Relaxed surfaces of SbBiCu2S4 (P21/m)

Miller indices refer to the conventional cell with roughly a = 6.1 Å, b = 3.8 Å, c = 14.4 Å, beta = 90.2°. A slab's termination, or an adsorbate's site, needn't be the most stable one. Unless it was free, the lattice is the bulk crystal's, which may come from another functional.

A (001) slab (2 Bi, 4 Cu, 8 S and 2 Sb atoms), relaxed in r2SCAN+D4 with the first 8 atoms held:
16
Lattice="3.832 0 0 0 6.1105 0 0 0 26.8301" pbc="T T F"
Sb 0.958 1.408 10.683
S 0.958 3.806 11.171
Cu 2.874 4.58 12.205
S 2.874 0.745 12.3
S 2.874 3.801 14.343
Cu 2.874 1.533 14.439
S 0.958 0.831 15.524
Bi 0.958 4.442 16.06
S 0.958 5.339 7.142
Cu 0.958 1.345 7.823
S 2.874 2.377 8.12
Sb 2.874 4.742 8.73
Bi 2.874 1.637 18.023
S 2.874 5.238 18.558
Cu 0.958 4.284 19.126
S 0.958 2.165 19.749

A (001) slab (2 Bi, 4 Cu, 8 S and 2 Sb atoms), relaxed in r2SCAN+D4:
16
Lattice="3.832 0 0 0 6.1105 0 0 0 27.0362" pbc="T T F"
Sb 0.958 1.496 7.328
S 0.958 3.822 7.742
Cu 2.874 4.545 8.741
S 2.874 0.702 8.844
S 2.874 3.821 10.901
Cu 2.874 1.548 10.954
S 0.958 0.85 12.049
Bi 0.958 4.47 12.613
Bi 2.874 1.679 14.424
S 2.874 5.299 14.987
S 0.958 2.328 16.136
Cu 0.958 4.601 16.083
S 0.958 5.448 18.192
Cu 0.958 1.605 18.296
S 2.874 2.327 19.294
Sb 2.874 4.653 19.708

A (013) slab (8 Bi, 16 Cu, 32 S and 8 Sb atoms), relaxed in r2SCAN+D4:
64
Lattice="6.1105 0 0 -0.0391 18.4363 0 0 0 24.8978" pbc="T T F"
S 2.21 0.828 7.126
S 0.843 9.879 7.275
Bi 1.688 16.882 7.636
Sb 1.36 7.6 7.732
Cu 4.246 0.515 7.903
Cu 4.864 9.622 7.922
S 0.956 13.552 7.877
S 2.222 4.356 8.035
S 3.805 7.694 8.012
S 5.247 16.989 7.973
Bi 4.667 14.073 8.31
Sb 4.521 4.773 8.564
S 3.852 11.48 8.615
Cu 1.513 2.243 8.735
Cu 1.581 11.472 8.708
S 5.342 2.243 8.789
Cu 4.573 7.312 10.137
Cu 4.536 16.625 10.122
S 2.26 16.676 10.242
S 0.747 7.352 10.263
Sb 1.377 4.874 10.581
Bi 1.645 14.114 10.608
S 2.311 1.857 10.872
S 0.851 11.056 10.868
S 3.833 5.271 11.049
S 5.188 14.51 10.986
Bi 4.433 11.406 11.188
Sb 4.735 2.11 11.266
S 3.847 8.883 11.628
Cu 1.585 9.003 11.573
Cu 1.435 18.289 11.615
S 5.278 18.134 11.667
S 0.793 5.082 13.23
Cu 4.636 4.927 13.283
Cu 4.486 14.212 13.325
S 2.225 14.333 13.27
Sb 1.375 2.669 13.632
Bi 1.639 11.809 13.709
S 2.238 17.944 13.849
S 0.883 8.706 13.912
S 3.8 2.922 14.026
S 5.22 12.16 14.03
Bi 4.426 9.101 14.29
Sb 4.695 18.342 14.316
S 5.325 15.863 14.634
S 3.811 6.539 14.656
Cu 1.536 6.59 14.775
Cu 1.498 15.903 14.761
S 0.769 2.536 16.109
Cu 4.597 2.536 16.163
Cu 4.491 11.743 16.19
Sb 1.589 0.006 16.334
S 2.219 11.735 16.283
Bi 1.404 9.143 16.588
S 3.889 0.423 16.863
S 0.824 6.227 16.925
S 2.266 15.522 16.886
Cu 1.864 4.264 16.995
S 5.115 9.663 17.02
Cu 1.207 13.593 16.976
Sb 4.711 15.616 17.166
Bi 4.384 6.334 17.262
S 5.228 13.337 17.622
S 3.901 3.951 17.772

A (015) slab (10 Bi, 20 Cu, 40 S and 10 Sb atoms), relaxed in r2SCAN+D4:
80
Lattice="6.1105 0 0 -0.0391 23.976 0 0 0 24.8354" pbc="T T F"
S 2.279 8.959 7.15
S 0.943 21.092 7.154
S 3.931 18.862 7.419
S 5.297 6.793 7.673
Bi 4.665 21.408 7.78
Bi 1.735 0.383 7.903
S 2.221 2.82 7.87
Sb 4.477 9.247 7.951
Sb 1.336 12.2 8.034
Cu 1.787 19.183 7.953
S 0.826 14.526 8.066
Cu 1.349 7.206 8.156
S 5.3 0.352 8.292
S 3.779 12.183 8.298
Cu 4.232 2.266 8.561
Cu 4.867 14.053 8.635
S 0.895 17.899 9.54
S 2.317 5.926 9.699
Cu 1.532 3.718 9.809
S 5.368 3.692 9.84
S 3.828 15.652 9.766
Cu 1.567 15.671 9.864
Bi 4.475 18.206 9.879
Sb 4.763 6.144 10.012
Bi 1.645 21.076 10.179
Sb 1.362 9.028 10.275
Cu 4.576 11.5 10.338
Cu 4.525 23.581 10.333
S 2.256 23.634 10.444
S 0.736 11.494 10.504
S 5.166 21.294 10.513
S 3.848 9.255 10.577
S 2.292 2.99 11.854
S 0.851 14.945 11.934
S 3.841 12.663 12.131
S 5.322 0.749 12.153
Cu 1.493 0.855 12.199
Cu 1.576 12.784 12.162
Bi 4.442 15.258 12.332
Sb 4.674 3.288 12.36
Sb 1.436 5.899 12.475
Bi 1.629 17.905 12.504
Cu 4.618 8.332 12.636
S 0.788 8.438 12.682
Cu 4.495 20.379 12.673
S 2.231 20.5 12.705
S 5.221 18.218 12.901
S 3.818 6.197 12.982
S 0.906 11.869 14.322
S 5.335 21.669 14.332
S 2.223 23.908 14.258
S 3.815 9.529 14.392
Cu 1.546 9.582 14.502
Cu 1.495 21.663 14.497
Sb 4.749 0.159 14.56
Bi 4.427 12.087 14.656
Sb 1.347 3.043 14.824
S 0.743 5.495 14.995
Cu 4.579 5.469 15.027
Bi 1.596 14.957 14.957
Cu 4.504 17.492 14.971
S 3.794 3.261 15.137
S 2.243 17.511 15.07
S 5.177 15.264 15.295
Cu 1.204 19.11 16.2
Cu 1.879 6.921 16.274
S 0.81 8.835 16.543
S 2.293 20.98 16.537
Cu 4.761 1.981 16.68
S 5.245 18.637 16.769
Sb 4.735 20.963 16.802
Bi 4.375 8.804 16.932
Cu 4.284 13.98 16.883
Sb 1.594 23.916 16.885
S 3.89 6.367 16.965
Bi 1.406 11.755 17.055
S 0.813 2.394 17.163
S 2.14 14.301 17.417
S 3.831 0.228 17.685
S 5.129 12.071 17.682

A (012) slab (8 Bi, 16 Cu, 32 S and 8 Sb atoms), relaxed in r2SCAN+D4:
64
Lattice="6.1105 0 0 -0.0391 16.324 0 0 0 27.6224" pbc="T T F"
S 2.175 12.056 7.242
S 2.203 15.69 7.438
Cu 4.221 11.915 8.048
Sb 4.485 16.075 7.969
Bi 1.68 9.77 8.078
S 5.246 9.964 8.414
S 5.341 13.746 8.624
Cu 1.517 13.763 8.558
S 0.852 2.771 8.921
S 0.939 6.514 8.965
Bi 4.666 7.164 9.292
Cu 4.905 2.751 9.715
Sb 1.325 0.569 9.755
Cu 1.549 4.577 10.119
S 3.827 4.658 10.066
S 3.853 0.853 10.216
Cu 4.547 10.008 10.606
S 2.267 10.024 10.658
S 2.297 13.776 10.744
Sb 4.711 14.065 11.125
Bi 1.649 7.589 11.533
S 5.196 8.074 11.825
S 5.351 11.746 11.841
Cu 1.516 11.864 11.77
S 0.852 4.644 12.338
Cu 4.657 0.801 12.417
S 0.809 0.967 12.446
Bi 4.437 5.045 12.619
Sb 1.386 14.992 13.241
S 3.865 2.649 13.497
Cu 1.604 2.798 13.504
S 3.773 15.375 13.658
S 2.26 11.876 13.964
Cu 4.467 8.128 14.118
S 2.207 8.278 14.125
Sb 4.647 12.258 14.381
Bi 1.634 5.881 15.004
S 5.263 9.96 15.177
Cu 1.415 10.126 15.205
S 5.22 6.283 15.285
S 0.875 2.853 15.797
S 0.681 15.505 15.781
Cu 4.516 15.387 15.852
Bi 4.422 3.337 16.089
Sb 1.321 13.186 16.498
S 3.736 13.475 16.879
Cu 1.524 0.919 17.016
S 3.804 0.903 16.964
S 2.219 10.074 17.406
Cu 4.522 6.35 17.503
S 2.245 6.269 17.556
Cu 1.166 8.175 17.907
Sb 4.746 10.358 17.867
Bi 1.405 3.762 18.33
S 5.132 4.413 18.657
S 5.219 8.156 18.701
S 0.691 13.505 18.998
Cu 4.515 13.487 19.065
S 0.826 0.962 19.209
Bi 4.391 1.157 19.544
Cu 1.812 15.336 19.575
Sb 1.548 11.176 19.653
S 3.829 11.561 20.185
S 3.857 15.194 20.38
